Relaxed structures from a DFT study of SiMe4 adsorbed on TiN(111), with a full layer of O in the places of the next N

They can include metastable forms and reference structures, such as a clean host or a free molecule. Learned potentials proposed many of the starting structures, and made any amorphous part.

A slab (C4H12N36O24SiTi48), relaxed in r2SCAN+rVV10 with the first 48 atoms held:
125
Lattice="10.3475 0 0 -5.1737 8.9612 0 0 0 30" pbc="T T F"
O 1.725 0 5
O 6.898 0 5
O -0.862 1.494 5
O 4.311 1.494 5
O 1.725 2.987 5
O 6.898 2.987 5
O -0.862 4.481 5
O 4.311 4.481 5
O -3.449 5.974 5
O 1.725 5.974 5
O -0.862 7.468 5
O 4.311 7.468 5
Ti 3.449 0 5.95
Ti 8.623 0 5.95
Ti 0.862 1.494 5.95
Ti 6.036 1.494 5.95
Ti -1.725 2.987 5.95
Ti 3.449 2.987 5.95
Ti 0.862 4.481 5.95
Ti 6.036 4.481 5.95
Ti -1.725 5.974 5.95
Ti 3.449 5.974 5.95
Ti -4.311 7.468 5.95
Ti 0.862 7.468 5.95
N 0 0 7.17
N 5.174 0 7.17
N 2.587 1.494 7.17
N 7.761 1.494 7.17
N 0 2.987 7.17
N 5.174 2.987 7.17
N -2.587 4.481 7.17
N 2.587 4.481 7.17
N 0 5.974 7.17
N 5.174 5.974 7.17
N -2.587 7.468 7.17
N 2.587 7.468 7.17
Ti 1.725 0 8.389
Ti 6.898 0 8.389
Ti -0.862 1.494 8.389
Ti 4.311 1.494 8.389
Ti 1.725 2.987 8.389
Ti 6.898 2.987 8.389
Ti -0.862 4.481 8.389
Ti 4.311 4.481 8.389
Ti -3.449 5.974 8.389
Ti 1.725 5.974 8.389
Ti -0.862 7.468 8.389
Ti 4.311 7.468 8.389
N 3.45 0.002 9.609
N 8.623 0.002 9.609
N 0.863 1.495 9.609
N 6.037 1.495 9.609
N -1.724 2.988 9.609
N 3.45 2.989 9.609
N 0.863 4.482 9.609
N 6.037 4.482 9.609
N -1.724 5.976 9.609
N 3.45 5.976 9.609
N -4.311 7.469 9.609
N 0.863 7.469 9.609
Ti 0.001 0.003 10.819
Ti 5.175 0.003 10.82
Ti 2.588 1.496 10.819
Ti 7.762 1.496 10.82
Ti 0.001 2.989 10.819
Ti 5.175 2.989 10.818
Ti -2.585 4.483 10.818
Ti 2.588 4.483 10.82
Ti 0.001 5.977 10.819
Ti 5.175 5.977 10.818
Ti -2.586 7.47 10.819
Ti 2.588 7.47 10.819
N 1.726 0.002 12.059
N 6.899 0.002 12.059
N -0.861 1.496 12.059
N 4.312 1.495 12.059
N 1.725 2.989 12.059
N 6.9 2.988 12.057
N -0.861 4.483 12.059
N 4.311 4.483 12.057
N -3.448 5.977 12.057
N 1.725 5.976 12.059
N -0.861 7.47 12.059
N 4.313 7.47 12.058
Ti 3.456 0.011 13.304
Ti 8.629 0.012 13.303
Ti 0.869 1.506 13.303
Ti 6.042 1.505 13.302
Ti -1.718 3 13.302
Ti 3.455 2.997 13.301
Ti 0.869 4.492 13.303
Ti 6.042 4.492 13.293
Ti -1.717 5.985 13.303
Ti 3.455 5.987 13.302
Ti -4.306 7.48 13.303
Ti 0.869 7.48 13.303
O 0.001 0 14.228
O 5.174 0.002 14.229
O 2.587 1.495 14.228
O 7.761 1.495 14.226
O 0 2.989 14.228
O 5.175 2.989 14.227
O -2.588 4.482 14.227
O 2.587 4.482 14.226
O -0.001 5.975 14.228
O 5.175 5.974 14.226
O -2.587 7.469 14.226
O 2.588 7.468 14.228
H 6.937 2.941 16.34
H 4.229 4.466 16.34
H -3.446 6.039 16.354
C 6.922 2.958 17.431
C 4.252 4.45 17.432
C -3.469 6.016 17.445
H 6.444 2.035 17.769
H 7.96 2.941 17.774
H 3.72 3.553 17.759
H 3.689 5.318 17.784
H -2.435 6.065 17.797
H -3.979 6.922 17.782
Si 6.016 4.471 18.063
C 6.01 4.462 19.935
H 5.51 3.572 20.325
H 7.027 4.472 20.335
H 5.489 5.335 20.335

A slab (C4H12N36O24SiTi48), relaxed in r2SCAN+rVV10 with the first 48 atoms held:
125
Lattice="10.3475 0 0 -5.1737 8.9612 0 0 0 30" pbc="T T F"
O 1.725 0 5
O 6.898 0 5
O -0.862 1.494 5
O 4.311 1.494 5
O 1.725 2.987 5
O 6.898 2.987 5
O -0.862 4.481 5
O 4.311 4.481 5
O -3.449 5.974 5
O 1.725 5.974 5
O -0.862 7.468 5
O 4.311 7.468 5
Ti 3.449 0 5.95
Ti 8.623 0 5.95
Ti 0.862 1.494 5.95
Ti 6.036 1.494 5.95
Ti -1.725 2.987 5.95
Ti 3.449 2.987 5.95
Ti 0.862 4.481 5.95
Ti 6.036 4.481 5.95
Ti -1.725 5.974 5.95
Ti 3.449 5.974 5.95
Ti -4.311 7.468 5.95
Ti 0.862 7.468 5.95
N 0 0 7.17
N 5.174 0 7.17
N 2.587 1.494 7.17
N 7.761 1.494 7.17
N 0 2.987 7.17
N 5.174 2.987 7.17
N -2.587 4.481 7.17
N 2.587 4.481 7.17
N 0 5.974 7.17
N 5.174 5.974 7.17
N -2.587 7.468 7.17
N 2.587 7.468 7.17
Ti 1.725 0 8.389
Ti 6.898 0 8.389
Ti -0.862 1.494 8.389
Ti 4.311 1.494 8.389
Ti 1.725 2.987 8.389
Ti 6.898 2.987 8.389
Ti -0.862 4.481 8.389
Ti 4.311 4.481 8.389
Ti -3.449 5.974 8.389
Ti 1.725 5.974 8.389
Ti -0.862 7.468 8.389
Ti 4.311 7.468 8.389
N 3.45 0.002 9.609
N 8.624 0.002 9.609
N 0.863 1.496 9.609
N 6.037 1.495 9.609
N -1.724 2.989 9.61
N 3.45 2.989 9.61
N 0.863 4.482 9.609
N 6.037 4.482 9.609
N -1.724 5.976 9.608
N 3.45 5.976 9.609
N -4.311 7.469 9.609
N 0.864 7.469 9.61
Ti 0.002 0.004 10.82
Ti 5.175 0.003 10.82
Ti 2.588 1.496 10.82
Ti 7.762 1.496 10.818
Ti 0.002 2.991 10.82
Ti 5.176 2.989 10.819
Ti -2.586 4.484 10.82
Ti 2.588 4.484 10.818
Ti 0.001 5.977 10.82
Ti 5.175 5.976 10.82
Ti -2.585 7.47 10.819
Ti 2.59 7.471 10.819
N 1.726 0.005 12.057
N 6.9 0.003 12.059
N -0.861 1.496 12.059
N 4.314 1.497 12.058
N 1.726 2.99 12.059
N 6.899 2.989 12.059
N -0.86 4.482 12.058
N 4.313 4.483 12.059
N -3.448 5.975 12.057
N 1.727 5.976 12.059
N -0.86 7.471 12.057
N 4.311 7.471 12.058
Ti 3.455 0.01 13.296
Ti 8.631 0.012 13.306
Ti 0.871 1.503 13.309
Ti 6.042 1.506 13.306
Ti -1.717 3 13.301
Ti 3.456 2.999 13.301
Ti 0.868 4.494 13.306
Ti 6.044 4.495 13.308
Ti -1.719 5.988 13.295
Ti 3.456 5.987 13.307
Ti -4.302 7.48 13.289
Ti 0.866 7.481 13.303
O 0 0.004 14.227
O 5.176 0.003 14.227
O 2.587 1.496 14.227
O 7.761 1.495 14.228
O 0.002 2.988 14.228
O 5.175 2.989 14.228
O -2.587 4.481 14.227
O 2.588 4.483 14.228
O 0.002 5.976 14.227
O 5.173 5.974 14.226
O -2.585 7.47 14.228
O 2.587 7.469 14.228
H 3.472 0.025 16.444
H -1.679 5.879 16.437
H 5.944 7.422 16.41
C 3.43 0.001 17.535
C -1.717 5.902 17.528
C 5.965 7.409 17.501
H 5.427 6.516 17.828
H 5.407 8.282 17.849
H 4.459 0.044 17.903
H 2.92 0.909 17.864
H -2.209 4.983 17.858
H -0.687 5.877 17.892
Si -2.622 7.423 18.142
C -2.649 7.416 20.015
H -3.158 6.529 20.4
H -1.637 7.421 20.427
H -3.171 8.292 20.407

A slab (C4H12N36O24SiTi48), relaxed in r2SCAN+rVV10 with the first 48 atoms held:
125
Lattice="10.3475 0 0 -5.1737 8.9612 0 0 0 30" pbc="T T F"
O 1.725 0 5
O 6.898 0 5
O -0.862 1.494 5
O 4.311 1.494 5
O 1.725 2.987 5
O 6.898 2.987 5
O -0.862 4.481 5
O 4.311 4.481 5
O -3.449 5.974 5
O 1.725 5.974 5
O -0.862 7.468 5
O 4.311 7.468 5
Ti 3.449 0 5.95
Ti 8.623 0 5.95
Ti 0.862 1.494 5.95
Ti 6.036 1.494 5.95
Ti -1.725 2.987 5.95
Ti 3.449 2.987 5.95
Ti 0.862 4.481 5.95
Ti 6.036 4.481 5.95
Ti -1.725 5.974 5.95
Ti 3.449 5.974 5.95
Ti -4.311 7.468 5.95
Ti 0.862 7.468 5.95
N 0 0 7.17
N 5.174 0 7.17
N 2.587 1.494 7.17
N 7.761 1.494 7.17
N 0 2.987 7.17
N 5.174 2.987 7.17
N -2.587 4.481 7.17
N 2.587 4.481 7.17
N 0 5.974 7.17
N 5.174 5.974 7.17
N -2.587 7.468 7.17
N 2.587 7.468 7.17
Ti 1.725 0 8.389
Ti 6.898 0 8.389
Ti -0.862 1.494 8.389
Ti 4.311 1.494 8.389
Ti 1.725 2.987 8.389
Ti 6.898 2.987 8.389
Ti -0.862 4.481 8.389
Ti 4.311 4.481 8.389
Ti -3.449 5.974 8.389
Ti 1.725 5.974 8.389
Ti -0.862 7.468 8.389
Ti 4.311 7.468 8.389
N 3.45 0.002 9.609
N 8.623 0.002 9.609
N 0.863 1.495 9.609
N 6.037 1.495 9.609
N -1.724 2.989 9.609
N 3.45 2.989 9.609
N 0.863 4.482 9.609
N 6.037 4.482 9.61
N -1.723 5.976 9.609
N 3.45 5.976 9.609
N -4.311 7.469 9.609
N 0.863 7.469 9.609
Ti 0.001 0.002 10.82
Ti 5.176 0.003 10.819
Ti 2.588 1.496 10.819
Ti 7.761 1.496 10.819
Ti 0.002 2.989 10.819
Ti 5.175 2.99 10.82
Ti -2.585 4.483 10.819
Ti 2.588 4.484 10.82
Ti 0.002 5.977 10.819
Ti 5.174 5.977 10.819
Ti -2.585 7.47 10.818
Ti 2.588 7.47 10.821
N 1.725 0.002 12.058
N 6.9 0.003 12.059
N -0.861 1.496 12.059
N 4.312 1.496 12.058
N 1.726 2.989 12.059
N 6.9 2.99 12.058
N -0.861 4.483 12.058
N 4.313 4.483 12.059
N -3.448 5.977 12.059
N 1.726 5.977 12.059
N -0.861 7.47 12.059
N 4.313 7.47 12.059
Ti 3.457 0.012 13.301
Ti 8.629 0.011 13.301
Ti 0.868 1.506 13.306
Ti 6.044 1.504 13.3
Ti -1.718 2.999 13.302
Ti 3.457 2.998 13.303
Ti 0.87 4.493 13.302
Ti 6.043 4.492 13.303
Ti -1.717 5.987 13.306
Ti 3.456 5.987 13.301
Ti -4.306 7.48 13.302
Ti 0.87 7.48 13.302
O 0.001 0.002 14.229
O 5.173 0.003 14.23
O 2.584 1.492 14.223
O 7.76 1.497 14.231
O 0.001 2.988 14.228
O 5.174 2.988 14.224
O -2.583 4.484 14.223
O 2.588 4.482 14.229
O 0 5.976 14.229
O 5.175 5.975 14.23
O -2.586 7.469 14.228
O 2.587 7.469 14.23
H 4.079 1.703 16.595
H 6.819 3.169 16.592
H 3.238 3.256 16.603
H 5.994 4.73 16.602
C 3.685 2.49 17.243
C 6.383 3.933 17.241
H 2.883 2.053 17.843
H 7.193 4.358 17.84
Si 5.034 3.214 18.323
H 6.194 1.067 18.791
H 3.877 5.364 18.787
C 5.757 1.863 19.399
C 4.31 4.567 19.396
H 4.994 1.409 20.037
H 6.544 2.251 20.05
H 3.521 4.18 20.045
H 5.072 5.019 20.036

A slab (C4H12N36O24SiTi48), relaxed in rev-vdW-DF2 with the first 48 atoms held:
125
Lattice="10.362 0 0 -5.181 8.9737 0 0 0 30.042" pbc="T T F"
O 1.727 0 5.007
O 6.908 0 5.007
O -0.863 1.496 5.007
O 4.317 1.496 5.007
O 1.727 2.991 5.007
O 6.908 2.991 5.007
O -0.863 4.487 5.007
O 4.317 4.487 5.007
O -3.454 5.982 5.007
O 1.727 5.982 5.007
O -0.863 7.479 5.007
O 4.317 7.479 5.007
Ti 3.454 0 5.958
Ti 8.635 0 5.958
Ti 0.863 1.496 5.958
Ti 6.045 1.496 5.958
Ti -1.727 2.991 5.958
Ti 3.454 2.991 5.958
Ti 0.863 4.487 5.958
Ti 6.045 4.487 5.958
Ti -1.727 5.982 5.958
Ti 3.454 5.982 5.958
Ti -4.317 7.479 5.958
Ti 0.863 7.479 5.958
N 0 0 7.18
N 5.181 0 7.18
N 2.591 1.496 7.18
N 7.772 1.496 7.18
N 0 2.991 7.18
N 5.181 2.991 7.18
N -2.591 4.487 7.18
N 2.591 4.487 7.18
N 0 5.982 7.18
N 5.181 5.982 7.18
N -2.591 7.479 7.18
N 2.591 7.479 7.18
Ti 1.727 0 8.401
Ti 6.908 0 8.401
Ti -0.863 1.496 8.401
Ti 4.317 1.496 8.401
Ti 1.727 2.991 8.401
Ti 6.908 2.991 8.401
Ti -0.863 4.487 8.401
Ti 4.317 4.487 8.401
Ti -3.454 5.982 8.401
Ti 1.727 5.982 8.401
Ti -0.863 7.479 8.401
Ti 4.317 7.479 8.401
N 3.455 0.002 9.622
N 8.636 0.002 9.622
N 0.864 1.498 9.622
N 6.045 1.497 9.622
N -1.726 2.993 9.622
N 3.455 2.993 9.622
N 0.864 4.489 9.622
N 6.045 4.488 9.622
N -1.726 5.984 9.622
N 3.454 5.984 9.622
N -4.317 7.48 9.622
N 0.864 7.48 9.622
Ti 0.002 0.003 10.834
Ti 5.182 0.003 10.834
Ti 2.592 1.498 10.834
Ti 7.773 1.498 10.835
Ti 0.001 2.994 10.835
Ti 5.183 2.994 10.835
Ti -2.589 4.49 10.835
Ti 2.592 4.49 10.835
Ti 0.001 5.986 10.835
Ti 5.182 5.985 10.834
Ti -2.589 7.481 10.833
Ti 2.592 7.481 10.835
N 1.728 0.003 12.071
N 6.909 0.003 12.073
N -0.863 1.498 12.073
N 4.319 1.499 12.073
N 1.728 2.994 12.073
N 6.909 2.993 12.073
N -0.862 4.489 12.073
N 4.318 4.489 12.073
N -3.453 5.984 12.071
N 1.728 5.985 12.074
N -0.862 7.481 12.072
N 4.317 7.48 12.072
Ti 3.459 0.01 13.314
Ti 8.642 0.011 13.32
Ti 0.869 1.507 13.319
Ti 6.05 1.506 13.322
Ti -1.722 3.003 13.32
Ti 3.459 3.002 13.321
Ti 0.868 4.499 13.321
Ti 6.05 4.497 13.318
Ti -1.722 5.994 13.315
Ti 3.461 5.994 13.322
Ti -4.312 7.489 13.312
Ti 0.87 7.489 13.319
O 0.001 0.001 14.252
O 5.18 0.002 14.254
O 2.591 1.496 14.253
O 7.772 1.497 14.255
O 0 2.992 14.255
O 5.181 2.993 14.255
O -2.59 4.49 14.254
O 2.591 4.489 14.255
O -0.001 5.985 14.255
O 5.182 5.985 14.253
O -2.591 7.48 14.254
O 2.591 7.48 14.255
H 1.616 0.125 16.435
H 6.803 5.936 16.436
H -0.869 7.519 16.506
C 1.586 0.084 17.534
C 6.769 5.979 17.534
C -0.932 7.52 17.604
H 0.528 0.106 17.839
H 5.709 5.959 17.835
H 2.062 1.002 17.913
H 7.244 5.062 17.917
H -0.393 6.632 17.97
H -0.395 8.41 17.967
Si -2.725 7.519 18.182
C -2.78 7.519 20.064
H -3.818 7.518 20.431
H -2.279 6.631 20.478
H -2.281 8.408 20.478

A slab (C4H12N36O24SiTi48), relaxed in vdW-DF2 with the first 48 atoms held:
125
Lattice="10.6041 0 0 -5.3021 9.1834 0 0 0 30.744" pbc="T T F"
O 1.768 0 5.124
O 7.069 0 5.124
O -0.883 1.531 5.124
O 4.418 1.531 5.124
O 1.768 3.061 5.124
O 7.069 3.061 5.124
O -0.883 4.592 5.124
O 4.418 4.592 5.124
O -3.535 6.122 5.124
O 1.768 6.122 5.124
O -0.883 7.653 5.124
O 4.418 7.653 5.124
Ti 3.534 0 6.098
Ti 8.837 0 6.098
Ti 0.883 1.531 6.098
Ti 6.186 1.531 6.098
Ti -1.768 3.061 6.098
Ti 3.534 3.061 6.098
Ti 0.883 4.592 6.098
Ti 6.186 4.592 6.098
Ti -1.768 6.122 6.098
Ti 3.534 6.122 6.098
Ti -4.418 7.653 6.098
Ti 0.883 7.653 6.098
N 0 0 7.348
N 5.302 0 7.348
N 2.651 1.531 7.348
N 7.953 1.531 7.348
N 0 3.061 7.348
N 5.302 3.061 7.348
N -2.651 4.592 7.348
N 2.651 4.592 7.348
N 0 6.122 7.348
N 5.302 6.122 7.348
N -2.651 7.653 7.348
N 2.651 7.653 7.348
Ti 1.768 0 8.597
Ti 7.069 0 8.597
Ti -0.883 1.531 8.597
Ti 4.418 1.531 8.597
Ti 1.768 3.061 8.597
Ti 7.069 3.061 8.597
Ti -0.883 4.592 8.597
Ti 4.418 4.592 8.597
Ti -3.535 6.122 8.597
Ti 1.768 6.122 8.597
Ti -0.883 7.653 8.597
Ti 4.418 7.653 8.597
N 3.535 0.001 9.846
N 8.837 0.001 9.847
N 0.884 1.532 9.846
N 6.186 1.532 9.847
N -1.767 3.062 9.847
N 3.535 3.062 9.847
N 0.884 4.593 9.847
N 6.186 4.593 9.847
N -1.767 6.123 9.846
N 3.535 6.123 9.847
N -4.418 7.654 9.846
N 0.885 7.654 9.847
Ti 0.001 0.001 11.085
Ti 5.303 0.001 11.085
Ti 2.651 1.532 11.084
Ti 7.953 1.531 11.086
Ti 0 3.062 11.086
Ti 5.302 3.062 11.085
Ti -2.651 4.593 11.085
Ti 2.652 4.593 11.086
Ti 0 6.124 11.085
Ti 5.302 6.123 11.085
Ti -2.651 7.653 11.084
Ti 2.652 7.653 11.086
N 1.768 0.003 12.348
N 4.421 1.534 12.349
N -0.881 4.593 12.35
N -3.534 6.124 12.348
N -0.881 7.655 12.348
N 7.071 0.003 12.351
N -0.882 1.533 12.351
N 1.769 3.063 12.351
N 7.071 3.063 12.351
N 4.419 4.594 12.351
N 1.769 6.124 12.351
N 4.419 7.655 12.35
Ti 3.544 0.015 13.628
Ti 8.849 0.016 13.639
Ti 0.894 1.548 13.64
Ti 6.196 1.546 13.643
Ti -1.758 3.079 13.639
Ti 3.544 3.076 13.64
Ti 0.893 4.611 13.64
Ti 6.196 4.608 13.636
Ti -1.758 6.139 13.631
Ti 3.547 6.139 13.642
Ti -4.407 7.668 13.631
Ti 0.895 7.669 13.636
O 0.003 0.002 14.56
O 5.303 0.004 14.559
O 2.653 1.532 14.56
O 7.954 1.533 14.562
O 0.002 3.063 14.562
O 5.304 3.063 14.562
O -2.649 4.595 14.56
O 2.653 4.594 14.562
O 0 6.125 14.56
O 5.305 6.125 14.562
O -2.649 7.655 14.56
O 2.652 7.655 14.562
H 1.749 0.017 16.79
H -3.437 6.042 16.801
H -0.746 7.718 16.776
C -3.396 6.072 17.892
C -0.777 7.734 17.868
C -3.528 9.17 17.882
H 2.228 0.921 18.227
H -2.853 5.182 18.226
H -0.191 6.883 18.227
H -0.273 8.648 18.198
H -4.563 9.153 18.236
H 6.181 5.993 18.263
Si -2.562 7.661 18.508
C -2.546 7.668 20.405
H -1.996 6.81 20.801
H -3.561 7.626 20.811
H -2.072 8.574 20.794
